Relaxed structures from a DFT study of N on O's site next to Si on Ga's site in InGaZnO4 (P2/m)

They can include metastable forms and reference structures, such as a clean host or a free molecule. Learned potentials proposed many of the starting structures, and made any amorphous part.

A periodic cell (Ga23In24NO95SiZn24), relaxed in DD-r2SCAN (24.7% exact exchange):
168
Lattice="-9.4467 3.2725 -8.5453 -1.9887 -9.8174 8.5453 -7.7065 6.545 8.5453" pbc="T T T"
O -11.38 4.907 -5.407
O -8.552 3.277 -5.282
In -10.458 3.25 -4.35
In -10.443 -0.005 -4.268
In -7.579 1.641 -4.263
O -6.607 -0.002 -3.284
O -12.302 3.272 -3.269
O -9.501 -1.635 -3.157
O -9.513 1.672 -3.153
Si -9.522 4.943 -1.495
Zn -12.367 0.012 -1.302
Zn -6.643 -0.002 -1.314
Zn -12.349 3.317 -1.291
Zn -6.692 3.307 -1.294
Zn -12.264 6.511 -1.31
Ga -9.501 -1.615 -1.23
Ga -3.795 1.641 -1.237
Ga -9.479 1.69 -1.23
Ga -15.184 8.167 -1.191
O -10.392 0.041 -1.052
O -10.264 3.488 -1.102
O -10.4 -3.261 -1.018
O -4.685 -0.004 -1.019
O -7.667 -1.63 -0.919
O -7.653 1.639 -0.933
O -13.377 1.66 -0.945
O -13.39 4.925 -0.923
O -9.48 -4.905 0.924
O -9.491 -1.613 0.912
O -3.78 -1.643 0.92
O -3.779 1.645 0.917
O -9.505 1.681 0.85
O -15.202 4.9 0.929
O -15.198 8.176 0.912
O -12.473 -3.267 1.031
O -6.752 -3.267 1.019
O -12.463 0.011 1.004
O -6.764 0.018 1.04
O -1.037 -0.005 1.041
O -12.439 3.272 0.978
O -6.763 3.315 0.962
O -12.481 6.531 1.103
Ga -7.64 -4.916 1.213
Ga -13.374 -1.626 1.197
Ga -7.656 -1.629 1.217
Ga -1.944 -1.649 1.203
Ga -13.363 1.644 1.223
Ga -7.663 1.661 1.213
Ga -13.368 4.907 1.232
Zn -10.501 -6.549 1.28
Zn -10.501 -3.261 1.276
Zn -4.783 -3.283 1.303
Zn -10.498 0.026 1.294
Zn -4.787 -0.001 1.291
O -9.43 4.841 1.332
Zn -16.22 6.539 1.306
Zn -10.505 3.281 1.376
O -7.637 -4.905 3.146
O -1.95 -1.657 3.142
O -13.383 -1.611 3.125
O -13.367 1.645 3.149
O -7.665 1.662 3.139
O -7.661 -1.644 3.15
O -13.379 4.873 3.164
O -13.39 8.198 3.165
O -10.543 -3.287 3.258
O -4.825 -3.273 3.277
O -10.532 0.006 3.264
O -4.815 -0.002 3.273
O -10.579 3.219 3.334
O -16.255 3.271 3.272
O -4.839 3.266 3.273
O -7.54 4.909 3.272
O -16.265 6.556 3.282
O -10.555 6.56 3.257
In -9.54 -4.909 4.216
In -12.449 -3.245 4.207
In -6.716 0.001 4.244
In -9.57 4.911 4.19
In -12.425 6.541 4.239
In -6.707 -6.549 4.281
In -3.853 -4.915 4.267
In -6.711 -3.272 4.283
In -15.293 -1.634 4.264
In -9.575 -1.641 4.271
In -3.858 -1.64 4.284
In -12.426 0.001 4.271
In -15.282 1.635 4.268
In -9.573 1.628 4.312
In -3.851 1.635 4.271
In -12.438 3.264 4.333
In -15.287 4.907 4.27
In -6.695 3.26 4.353
O -14.314 -3.272 5.234
O -2.878 -6.56 5.258
O -8.611 -6.523 5.273
O -8.613 -3.291 5.273
O -2.883 -3.279 5.269
O -14.316 -0.001 5.266
O -8.589 -0.01 5.267
O -14.335 3.267 5.289
O -8.612 3.281 5.277
O -5.774 -8.18 5.39
O -11.503 -4.916 5.373
O -5.768 -4.907 5.391
O -11.49 -1.656 5.353
O -5.775 -1.634 5.385
O -11.498 1.601 5.417
O -5.766 1.611 5.394
O -17.189 1.655 5.41
O -11.483 4.916 5.389
Zn -2.923 -6.547 7.225
Zn -14.341 -0.033 7.245
Zn -8.645 -0.021 7.246
Zn -8.647 3.268 7.247
Zn -8.646 6.538 7.23
Ga -5.781 -4.905 7.317
Zn -8.699 -3.305 7.258
Ga -11.506 -1.752 7.314
Ga -5.774 -1.64 7.316
Ga -17.197 1.641 7.336
Ga -11.494 1.589 7.343
Ga -5.769 1.63 7.333
Zn -14.357 3.265 7.262
Ga -11.49 4.899 7.308
O -6.699 -6.536 7.507
O -9.918 -4.929 7.458
O -6.701 -3.275 7.504
O -12.376 -0.069 7.522
O -18.102 -0.003 7.515
O -6.676 -0.006 7.525
O -12.383 3.253 7.507
O -6.674 3.264 7.51
O -3.945 -8.181 7.633
O -3.941 -4.907 7.619
N -12.31 -3.471 7.558
O -15.334 -1.68 7.645
O -9.663 -1.645 7.622
O -15.362 1.615 7.635
O -9.653 1.62 7.628
O -9.659 4.907 7.644
O -5.763 -4.906 9.453
O -8.759 -3.335 9.506
O -11.461 -1.647 9.521
O -5.748 -1.649 9.456
O -11.479 1.621 9.459
O -14.453 -0.009 9.582
O -8.737 -0.021 9.581
O -8.739 3.26 9.572
Ga -3.931 -8.18 9.742
Zn -12.459 -3.345 9.722
Zn -6.78 -6.54 9.848
Zn -6.784 -3.276 9.848
Ga -15.346 -1.651 9.773
Ga -9.644 -1.661 9.767
Zn -12.485 -0.032 9.842
Zn -6.772 -0.01 9.842
Ga -9.641 1.619 9.763
Ga -9.635 -4.921 9.944
O -9.605 -1.668 11.702
O -9.642 1.631 11.695
O -6.821 -3.266 11.82
O -12.532 0.007 11.822
In -11.558 -1.649 12.779
In -8.699 -0.006 12.803
In -8.678 -3.262 12.906
O -10.605 -3.278 13.814
O -7.712 -4.91 13.979

A periodic cell (Ga23In24NO95SiZn24, charge +2), relaxed in r2SCAN:
168
Lattice="-9.5138 3.2959 -8.5977 -2.0024 -9.8877 8.5977 -7.7605 6.5918 8.5977" pbc="T T T"
O -11.442 4.95 -5.393
O -8.668 3.392 -5.225
In -10.599 3.224 -4.408
In -10.524 -0.022 -4.29
In -7.641 1.664 -4.293
O -6.68 0.008 -3.286
O -12.39 3.303 -3.281
O -9.571 -1.655 -3.181
O -9.594 1.697 -3.178
Zn -12.42 6.576 -1.361
Zn -12.455 0.008 -1.31
Zn -6.693 -0.018 -1.303
Zn -12.437 3.333 -1.306
Zn -6.692 3.273 -1.334
Ga -9.569 -1.646 -1.241
Ga -3.81 1.648 -1.214
Ga -9.535 1.655 -1.243
Ga -15.315 8.246 -1.226
O -10.328 3.432 -1.092
O -10.481 -3.297 -1.007
O -10.464 0.021 -1.044
O -4.728 0.008 -1.012
Si -9.515 4.878 -0.954
O -7.727 -1.648 -0.917
O -7.7 1.64 -0.935
O -13.466 1.676 -0.947
O -13.473 4.962 -0.937
O -9.529 4.95 0.817
O -3.811 -1.659 0.914
O -9.565 -1.642 0.937
O -9.565 1.697 0.876
O -3.794 1.652 0.948
O -15.299 4.95 0.927
O -9.544 -4.941 0.986
O -6.791 -3.291 1.013
O -12.544 0.021 0.993
O -6.803 0.008 1.048
O -12.504 3.313 0.967
O -6.824 3.329 0.987
O -12.499 6.589 1.004
O -15.309 8.258 0.956
O -12.554 -3.283 1.083
O -1.034 -0.007 1.083
Ga -7.681 -4.949 1.187
Ga -7.711 -1.651 1.224
Ga -1.958 -1.67 1.202
Ga -13.473 -1.625 1.181
Ga -13.458 1.664 1.195
Ga -7.71 1.653 1.229
Ga -13.451 4.954 1.218
Zn -10.57 -6.578 1.315
Zn -10.575 -3.293 1.298
Zn -4.821 -3.322 1.3
Zn -10.571 0.015 1.285
Zn -4.82 -0.002 1.315
Zn -16.328 6.596 1.307
Zn -10.593 3.26 1.413
O -7.634 -4.946 3.144
O -1.986 -1.697 3.148
O -13.51 -1.573 3.122
O -13.465 1.696 3.136
O -7.714 -1.66 3.171
O -7.723 1.675 3.164
O -7.759 4.946 3.235
O -13.452 4.955 3.16
O -13.463 8.233 3.169
O -10.643 -3.342 3.325
O -4.85 -3.3 3.282
O -10.609 0.03 3.261
O -4.843 0.004 3.3
O -16.38 3.312 3.258
O -10.603 3.335 3.333
O -4.901 3.308 3.272
O -16.387 6.628 3.293
O -10.606 6.554 3.363
In -9.506 -4.917 4.184
In -12.585 -3.196 4.19
In -6.724 -6.608 4.28
In -3.876 -4.955 4.271
In -6.733 -3.288 4.307
In -3.899 -1.659 4.318
In -15.439 -1.609 4.261
In -9.644 -1.637 4.278
In -6.765 0.004 4.277
In -12.531 0.051 4.26
In -9.641 1.648 4.324
In -15.406 1.669 4.266
In -3.898 1.668 4.305
In -12.532 3.313 4.325
In -6.764 3.289 4.349
In -15.404 4.955 4.279
In -12.535 6.594 4.335
In -9.653 4.94 4.446
O -8.654 -6.565 5.278
O -2.889 -6.592 5.298
O -8.661 -3.309 5.294
O -2.907 -3.305 5.31
O -14.468 -3.239 5.254
O -14.439 0.029 5.279
O -8.657 -0.007 5.298
O -14.44 3.309 5.303
O -5.803 -8.24 5.44
O -5.796 -4.959 5.417
O -11.58 -1.59 5.351
O -5.814 -1.64 5.427
O -5.813 1.641 5.43
O -17.334 1.668 5.412
O -11.577 1.659 5.42
O -8.659 3.277 5.357
O -11.597 4.947 5.469
O -11.926 -4.357 5.979
Zn -2.935 -6.588 7.271
N -12.366 -3.533 7.264
Zn -8.734 -3.333 7.272
Ga -11.551 -1.687 7.274
Zn -14.459 -0.015 7.262
Zn -8.697 -0.007 7.278
Ga -17.328 1.656 7.348
Zn -14.466 3.294 7.287
Zn -8.697 3.281 7.341
Zn -8.69 6.601 7.331
Ga -5.816 -4.946 7.358
Ga -5.816 -1.643 7.368
Ga -11.58 1.624 7.366
Ga -5.81 1.654 7.375
Ga -11.588 4.935 7.411
O -9.886 -5.02 7.497
O -6.748 -3.3 7.546
O -12.476 -0.046 7.547
O -6.739 -6.595 7.571
O -9.716 -1.663 7.643
O -18.228 0.012 7.59
O -6.728 0.009 7.578
O -12.491 3.274 7.571
O -6.712 3.308 7.577
O -3.957 -8.227 7.705
O -3.96 -4.949 7.676
O -15.467 -1.675 7.675
O -15.488 1.636 7.676
O -9.73 1.627 7.671
O -9.722 4.953 7.682
O -11.605 -1.771 9.425
O -5.815 -4.938 9.495
O -8.836 -3.363 9.541
O -5.796 -1.652 9.493
O -11.569 1.612 9.513
O -14.54 -0.012 9.609
O -8.819 -0.039 9.62
O -8.794 3.276 9.607
Ga -3.946 -8.231 9.818
Ga -15.453 -1.65 9.814
Ga -9.74 -1.684 9.78
Ga -9.717 1.623 9.808
Zn -6.823 -6.586 9.895
Zn -6.83 -3.292 9.87
Zn -12.568 -0.054 9.861
Zn -6.829 0 9.873
Ga -9.68 -4.96 9.979
Zn -12.605 -3.301 10.057
O -9.742 -1.685 11.726
O -6.908 -3.269 11.85
O -9.711 1.643 11.751
O -12.592 -0.038 11.854
In -8.767 -0.005 12.849
In -8.772 -3.275 12.927
In -11.633 -1.65 12.923
O -7.827 -4.923 14.027
O -10.656 -3.276 13.952

A periodic cell (Ga23In24NO95SiZn24, charge +1, net moment 1 μB), relaxed in r2SCAN:
168
Lattice="-9.5138 3.2959 -8.5977 -2.0024 -9.8877 8.5977 -7.7605 6.5918 8.5977" pbc="T T T"
O -11.467 4.939 -5.442
O -8.619 3.31 -5.318
In -10.535 3.271 -4.371
In -10.516 -0.009 -4.297
In -7.634 1.65 -4.309
O -6.669 -0.001 -3.293
O -12.39 3.297 -3.283
O -9.567 -1.651 -3.179
O -9.574 1.675 -3.178
Si -9.536 4.899 -1.486
Zn -12.454 0.008 -1.313
Zn -6.695 -0.008 -1.312
Zn -12.442 3.328 -1.304
Zn -6.716 3.304 -1.32
Zn -12.394 6.563 -1.313
Ga -9.566 -1.634 -1.24
Ga -9.542 1.674 -1.245
Ga -3.824 1.655 -1.221
Ga -15.301 8.23 -1.213
O -10.334 3.477 -1.137
O -10.478 -3.288 -1.019
O -10.469 0.032 -1.049
O -4.729 0.001 -1.02
O -7.719 -1.647 -0.925
O -7.703 1.648 -0.93
O -13.467 1.669 -0.944
O -13.476 4.958 -0.931
O -9.547 -4.94 0.928
O -3.807 -1.654 0.918
O -9.56 -1.622 0.916
O -9.583 1.715 0.86
O -3.814 1.661 0.922
O -15.3 4.937 0.928
O -15.299 8.235 0.921
O -12.555 -3.287 1.047
O -6.794 -3.291 1.019
O -12.543 0.011 1.003
O -6.808 0.019 1.04
O -1.038 -0.003 1.032
O -12.504 3.303 0.97
O -6.835 3.358 0.971
O -9.55 4.974 0.98
O -12.52 6.585 1.042
Ga -7.693 -4.947 1.209
Ga -1.954 -1.661 1.213
Ga -13.47 -1.634 1.194
Ga -7.709 -1.642 1.219
Ga -13.452 1.657 1.21
Ga -7.72 1.673 1.21
Ga -13.451 4.943 1.227
Zn -10.567 -6.592 1.286
Zn -10.57 -3.284 1.274
Zn -4.82 -3.312 1.303
Zn -10.571 0.031 1.29
Zn -4.825 0.002 1.302
Zn -16.328 6.585 1.303
Zn -10.561 3.347 1.372
O -13.486 -1.615 3.14
O -7.685 -4.947 3.156
O -7.711 -1.654 3.165
O -1.963 -1.668 3.157
O -13.458 1.666 3.151
O -7.72 1.676 3.151
O -13.454 4.934 3.167
O -13.462 8.234 3.17
O -10.613 -3.31 3.27
O -4.855 -3.298 3.284
O -10.612 0.008 3.274
O -4.847 -0.001 3.288
O -16.373 3.295 3.272
O -10.611 3.307 3.328
O -4.872 3.296 3.285
O -7.709 4.944 3.251
O -16.378 6.6 3.285
O -10.612 6.58 3.343
In -9.6 -4.944 4.239
In -12.537 -3.267 4.191
In -6.749 -6.598 4.291
In -3.878 -4.949 4.284
In -6.753 -3.296 4.3
In -9.637 -1.651 4.283
In -3.885 -1.653 4.308
In -15.405 -1.64 4.286
In -12.519 0.009 4.286
In -6.761 0 4.271
In -9.639 1.645 4.315
In -3.881 1.648 4.3
In -15.396 1.65 4.279
In -12.522 3.294 4.324
In -6.754 3.287 4.346
In -15.398 4.942 4.286
In -12.525 6.589 4.318
In -9.646 4.941 4.384
O -8.665 -6.583 5.293
O -2.892 -6.593 5.302
O -14.396 -3.29 5.286
O -8.67 -3.311 5.301
O -2.903 -3.302 5.306
O -14.422 0.005 5.293
O -8.655 -0.007 5.296
O -14.43 3.294 5.307
O -8.659 3.278 5.342
O -5.814 -8.235 5.439
O -5.805 -4.95 5.419
O -11.595 -4.938 5.428
O -11.58 -1.675 5.395
O -5.813 -1.646 5.421
O -11.572 1.634 5.43
O -5.806 1.633 5.424
O -17.321 1.662 5.427
O -11.585 4.941 5.453
Zn -2.939 -6.587 7.279
Zn -8.737 -3.322 7.285
Ga -11.555 -1.698 7.346
Zn -14.451 -0.019 7.28
Zn -8.695 -0.007 7.279
Zn -14.46 3.291 7.29
Zn -8.7 3.283 7.325
Zn -8.696 6.595 7.325
Ga -5.82 -4.942 7.36
Ga -5.814 -1.65 7.363
Ga -11.574 1.621 7.375
Ga -5.809 1.645 7.372
Ga -17.32 1.653 7.369
Ga -11.581 4.934 7.394
O -9.936 -4.98 7.457
N -12.391 -3.492 7.467
O -6.752 -6.581 7.567
O -6.749 -3.299 7.553
O -18.225 -0.002 7.573
O -12.47 -0.046 7.556
O -6.725 0 7.575
O -12.484 3.274 7.57
O -6.716 3.292 7.569
O -3.97 -8.227 7.686
O -3.966 -4.942 7.669
O -15.447 -1.684 7.674
O -9.712 -1.651 7.664
O -15.471 1.634 7.672
O -9.723 1.628 7.678
O -9.724 4.941 7.678
O -5.809 -4.94 9.506
O -8.831 -3.36 9.546
O -11.579 -1.711 9.491
O -5.791 -1.66 9.504
O -11.564 1.623 9.517
O -14.544 -0.008 9.62
O -8.804 -0.029 9.634
O -8.794 3.282 9.616
Ga -3.96 -8.234 9.799
Ga -15.45 -1.655 9.823
Ga -9.719 -1.677 9.809
Ga -9.711 1.628 9.818
Zn -6.841 -6.577 9.899
Zn -6.834 -3.3 9.89
Zn -12.572 -0.032 9.892
Zn -6.82 -0.009 9.887
Ga -9.749 -4.939 9.966
Zn -12.584 -3.318 9.99
O -9.716 -1.684 11.751
O -9.711 1.643 11.76
O -6.884 -3.291 11.871
O -12.606 -0.02 11.877
In -8.755 -3.287 12.949
In -11.637 -1.65 12.918
In -8.761 -0.006 12.869
O -10.659 -3.285 13.945
O -7.793 -4.945 14.04

A periodic cell (Ga23In24NO95SiZn24), relaxed in r2SCAN:
168
Lattice="-9.5138 3.2959 -8.5977 -2.0024 -9.8877 8.5977 -7.7605 6.5918 8.5977" pbc="T T T"
O -11.461 4.942 -5.444
O -8.613 3.3 -5.32
In -10.532 3.274 -4.377
In -10.518 -0.005 -4.293
In -7.633 1.654 -4.287
O -6.654 -0.001 -3.297
O -12.388 3.296 -3.28
O -9.568 -1.647 -3.174
O -9.582 1.686 -3.168
Si -9.592 4.979 -1.502
Zn -12.455 0.012 -1.307
Zn -6.691 -0.003 -1.318
Zn -12.438 3.343 -1.294
Zn -6.742 3.333 -1.296
Zn -12.342 6.558 -1.314
Ga -9.569 -1.626 -1.234
Ga -9.548 1.702 -1.234
Ga -3.823 1.653 -1.24
Ga -15.29 8.224 -1.196
O -10.471 0.041 -1.053
O -10.34 3.519 -1.099
O -10.479 -3.285 -1.018
O -4.723 -0.004 -1.021
O -7.718 -1.642 -0.922
O -7.705 1.65 -0.935
O -13.469 1.672 -0.947
O -13.481 4.966 -0.926
O -9.55 -4.942 0.928
O -3.809 -1.656 0.923
O -9.561 -1.625 0.914
O -9.577 1.694 0.853
O -3.808 1.656 0.918
O -15.313 4.937 0.932
O -15.308 8.234 0.915
O -12.555 -3.291 1.033
O -6.794 -3.291 1.019
O -12.545 0.011 1.004
O -6.805 0.017 1.042
O -1.039 -0.006 1.044
O -12.52 3.298 0.974
O -6.806 3.34 0.958
O -12.563 6.578 1.11
Ga -7.692 -4.953 1.217
Ga -1.957 -1.661 1.206
Ga -13.467 -1.637 1.199
Ga -7.709 -1.642 1.221
Ga -13.456 1.656 1.226
Ga -7.716 1.672 1.215
Ga -13.462 4.945 1.236
Zn -10.575 -6.596 1.284
Zn -10.574 -3.285 1.28
Zn -4.816 -3.306 1.308
Zn -10.571 0.026 1.3
Zn -4.819 -0.002 1.295
Zn -16.335 6.586 1.311
Zn -10.58 3.304 1.379
O -9.501 4.876 1.373
O -13.478 -1.621 3.14
O -7.69 -4.941 3.163
O -7.716 -1.657 3.167
O -1.965 -1.669 3.159
O -13.461 1.657 3.165
O -7.719 1.675 3.154
O -13.474 4.907 3.181
O -13.486 8.258 3.184
O -10.616 -3.31 3.27
O -4.859 -3.296 3.29
O -10.606 0.004 3.278
O -4.846 -0.002 3.286
O -10.659 3.235 3.346
O -16.369 3.295 3.284
O -4.871 3.288 3.286
O -7.582 4.944 3.286
O -16.379 6.605 3.296
O -10.633 6.615 3.267
In -9.608 -4.944 4.24
In -12.536 -3.268 4.227
In -9.635 4.945 4.194
In -6.755 -6.596 4.309
In -3.88 -4.95 4.293
In -6.758 -3.296 4.31
In -9.643 -1.653 4.3
In -3.885 -1.651 4.311
In -15.4 -1.645 4.289
In -12.514 0.001 4.297
In -6.763 0.001 4.268
In -15.389 1.647 4.292
In -9.641 1.639 4.338
In -3.877 1.647 4.299
In -15.395 4.942 4.296
In -12.513 6.588 4.266
In -12.527 3.287 4.363
In -6.741 3.284 4.38
O -8.674 -6.567 5.316
O -2.898 -6.606 5.297
O -14.412 -3.294 5.273
O -8.675 -3.316 5.315
O -2.904 -3.302 5.309
O -14.418 -0.001 5.305
O -8.649 -0.01 5.306
O -14.438 3.291 5.328
O -8.675 3.308 5.31
O -5.814 -8.238 5.427
O -11.583 -4.947 5.41
O -5.808 -4.942 5.428
O -11.572 -1.671 5.391
O -5.815 -1.644 5.421
O -5.805 1.622 5.43
O -17.309 1.668 5.445
O -11.56 4.952 5.421
O -11.579 1.611 5.454
Zn -2.943 -6.595 7.272
Zn -8.761 -3.33 7.307
Zn -14.443 -0.035 7.292
Zn -8.706 -0.02 7.294
Zn -14.458 3.288 7.31
Zn -8.709 3.293 7.289
Zn -8.707 6.583 7.272
Ga -5.823 -4.94 7.367
Ga -11.589 -1.767 7.366
Ga -5.816 -1.651 7.365
Ga -11.576 1.599 7.391
Ga -5.81 1.643 7.382
Ga -17.319 1.651 7.384
Ga -11.571 4.934 7.353
O -9.994 -4.964 7.521
O -6.752 -6.583 7.559
N -12.4 -3.5 7.619
O -6.754 -3.298 7.555
O -12.469 -0.071 7.573
O -18.236 -0.003 7.565
O -6.728 -0.005 7.577
O -12.475 3.277 7.555
O -6.727 3.288 7.559
O -3.968 -8.241 7.68
O -3.966 -4.942 7.668
O -15.436 -1.696 7.694
O -9.728 -1.657 7.669
O -15.467 1.626 7.684
O -9.718 1.633 7.676
O -9.724 4.942 7.692
O -5.807 -4.941 9.509
O -5.791 -1.661 9.512
O -11.563 1.633 9.514
O -8.816 -3.36 9.554
O -11.545 -1.659 9.572
O -14.549 -0.01 9.636
O -8.793 -0.021 9.633
O -8.794 3.284 9.626
Ga -3.956 -8.24 9.797
Zn -12.545 -3.371 9.78
Ga -15.452 -1.664 9.831
Ga -9.711 -1.672 9.823
Ga -9.708 1.632 9.818
Zn -6.826 -6.587 9.906
Zn -6.832 -3.3 9.905
Zn -12.572 -0.033 9.9
Zn -6.819 -0.01 9.898
Ga -9.703 -4.956 9.996
O -9.674 -1.68 11.769
O -9.711 1.644 11.763
O -6.868 -3.288 11.884
O -12.62 0.007 11.888
In -11.64 -1.66 12.86
In -8.76 -0.006 12.879
In -8.738 -3.286 12.986
O -10.681 -3.305 13.9
O -7.763 -4.946 14.068
